Relaxed surfaces of SnRh3Sc4 (R-3m)

Miller indices refer to the conventional cell with roughly a = 4.7 Å, c = 22.8 Å. A slab's termination, or an adsorbate's site, needn't be the most stable one. Unless it was free, the lattice is the bulk crystal's, which may come from another functional.

A (11-20) slab with N added as an adsorbate (1 N, 12 Rh, 16 Sc and 4 Sn atoms), relaxed in RPBE with the first 16 atoms held:
33
Lattice="8.1567 0 0 2.7189 7.8617 0 0 0 21.9639" pbc="T T F"
Sn 0 0 5.84
Sc 5.347 1.241 6.078
Sc 5.529 6.621 6.078
Sc 8.083 3.121 6.257
Sc 2.792 4.741 6.257
Rh 2.682 1.882 6.521
Rh 5.438 3.931 6.489
Rh 8.194 5.979 6.521
Sn 4.078 0 8.442
Sc 1.303 1.105 8.535
Rh 6.789 1.937 8.501
Rh 1.359 3.931 8.509
Rh 4.087 5.924 8.501
Sc 9.572 6.756 8.535
Sc 4.074 3.03 8.606
Sc 6.802 4.832 8.606
Sc 8.147 3.037 10.839
Sc 5.382 1.142 10.93
Rh 2.724 1.944 10.946
Rh 5.436 3.924 10.944
Rh 8.18 5.94 10.934
Sc 5.496 6.763 10.944
Sn 8.133 0.022 10.98
Sc 2.743 4.819 10.962
Rh 6.778 1.855 12.994
Rh 9.236 3.677 13.077
Sc 3.953 3.149 13.226
Sc 6.833 4.737 13.234
N 2.795 4.909 13.151
Rh 4.503 6.144 13.183
Sc 9.663 6.548 13.343
Sc 1.281 1.11 13.404
Sn 6.837 7.832 13.617

A (11-20) slab with N added as an adsorbate (1 N, 12 Rh, 16 Sc and 4 Sn atoms), relaxed in RPBE with the first 16 atoms held:
33
Lattice="8.1567 0 0 2.7189 7.8617 0 0 0 21.9639" pbc="T T F"
Sn 0 0 5.84
Sc 5.347 1.241 6.078
Sc 5.529 6.621 6.078
Sc 8.083 3.121 6.257
Sc 2.792 4.741 6.257
Rh 2.682 1.882 6.521
Rh 5.438 3.931 6.489
Rh 8.194 5.979 6.521
Sn 4.078 0 8.442
Sc 1.303 1.105 8.535
Rh 6.789 1.937 8.501
Rh 1.359 3.931 8.509
Rh 4.087 5.924 8.501
Sc 9.572 6.756 8.535
Sc 4.074 3.03 8.606
Sc 6.802 4.832 8.606
Sc 5.38 1.127 10.882
Rh 2.724 1.901 10.9
Sc 8.189 3.031 10.88
Rh 5.48 3.935 10.912
Sc 2.735 4.817 10.907
Rh 8.18 5.935 10.918
Sc 5.497 6.75 10.943
Sn 8.107 0.024 10.99
Rh 6.672 1.948 12.913
Rh 1.348 3.848 12.968
Rh 4.316 5.716 13.017
Sc 4.03 3.055 13.184
Sc 6.886 4.73 13.203
Sn 4.281 0.029 13.535
Sc 1.281 0.965 13.556
Sc 9.73 6.581 13.573
N 3.385 7.062 14.198

A (11-20) slab (12 Rh, 16 Sc and 4 Sn atoms), relaxed in RPBE with the first 16 atoms held:
32
Lattice="8.1567 0 0 2.7189 7.8617 0 0 0 21.9639" pbc="T T F"
Sn 0 0 5.84
Sc 5.347 1.241 6.078
Sc 5.529 6.621 6.078
Sc 8.083 3.121 6.257
Sc 2.792 4.741 6.257
Rh 2.682 1.882 6.521
Rh 5.438 3.931 6.489
Rh 8.194 5.979 6.521
Sn 4.078 0 8.442
Sc 1.303 1.105 8.535
Rh 6.789 1.937 8.501
Rh 1.359 3.931 8.509
Rh 4.087 5.924 8.501
Sc 9.572 6.756 8.535
Sc 4.074 3.03 8.606
Sc 6.802 4.832 8.606
Sc 5.385 1.106 10.932
Sc 8.154 3.021 10.86
Sc 2.727 4.823 10.86
Sc 5.501 6.757 10.934
Rh 2.719 1.932 10.953
Rh 5.449 3.926 10.958
Rh 8.17 5.919 10.976
Sn 10.87 7.848 11.023
Rh 6.778 1.872 12.946
Rh 4.127 5.966 12.942
Rh 1.366 3.908 12.978
Sc 4.016 3.111 13.207
Sc 6.882 4.725 13.217
Sc 1.281 1.214 13.379
Sc 9.618 6.599 13.399
Sn 6.82 7.841 13.636
